Relaxed crystal structures

GaF2 (Cmc21), relaxed in r2SCAN:
{"group": "Cmc2_1", "cell": {"a": 3.856, "b": 14.557, "c": 5.866}, "sites": [["Ga", "4a", 0.5, 0.3281, 0.4596], ["Ga", "4a", 0, 0.4151, -0.05], ["F", "4a", 0, 0.3301, 0.7123], ["F", "4a", 0, 0.3116, 0.1379], ["F", "4a", 0, 0.4902, 0.2186], ["F", "4a", 0.5, 0.4226, -0.0527]]}

GaF3 (Fd-3m), relaxed in r2SCAN:
{"group": "Fd-3m", "origin": 2, "cell": {"a": 10.056}, "sites": [["Ga", "16c", 0, 0, 0], ["F", "48f", 0.3135, 0.125, 0.125]]}

CaGa2F6 (R-3), relaxed in r2SCAN:
{"group": "R-3", "cell": {"a": 5.692, "c": 20.209}, "sites": [["Ca", "3a", 0, 0, 0], ["Ga", "6c", 0, 0, 0.559], ["F", "18f", 0.0715, 0.3121, 0.6008]]}

LiGaF3 (P-31m), relaxed in r2SCAN:
{"group": "P-31m", "cell": {"a": 4.921, "c": 6.328}, "sites": [["Li", "2c", "1/3", "2/3", 0], ["Ga", "2e", 0, 0, 0.3117], ["F", "6k", 0.3305, 0, 0.1788]]}

LiGaF3 (P-1), relaxed in r2SCAN:
{"group": "P-1", "cell": {"a": 5.357, "b": 6.527, "c": 7.019, "alpha": 42.37, "beta": 61.19, "gamma": 49.36}, "sites": [["Li", "2i", 0.8463, 0.8912, -0.0302], ["Ga", "2i", 0.4965, 0.7746, 0.5651], ["F", "2i", 0.518, 0.8182, 0.2692], ["F", "2i", 0.1547, 0.6995, 0.7852], ["F", "2i", 0.8356, 0.3205, 0.784]]}

CaGa2F6 (P21/c), relaxed in r2SCAN:
{"group": "P2_1/n", "cell": {"a": 5.856, "b": 7.212, "c": 9.149, "beta": 89.37}, "sites": [["Ca", "2a", 0, 0, 0], ["Ga", "4e", -0.0102, 0.1352, 0.5748], ["F", "4e", 0.0317, 0.1075, 0.7703], ["F", "4e", 0.1926, 0.3204, 0.5368], ["F", "4e", 0.7242, 0.2667, 0.5767]]}

LiGa2F5 (C2), relaxed in r2SCAN:
{"group": "C2", "cell": {"a": 5.089, "b": 9.087, "c": 5.822, "beta": 82.53}, "sites": [["Li", "2a", 0, 0.5, 0], ["Ga", "4c", 0.2043, 0.2657, 0.3732], ["F", "2b", 0, 0.8442, 0.5], ["F", "4c", 0.3648, 0.0974, 0.2683], ["F", "4c", 0.2322, 0.3732, 0.1134]]}
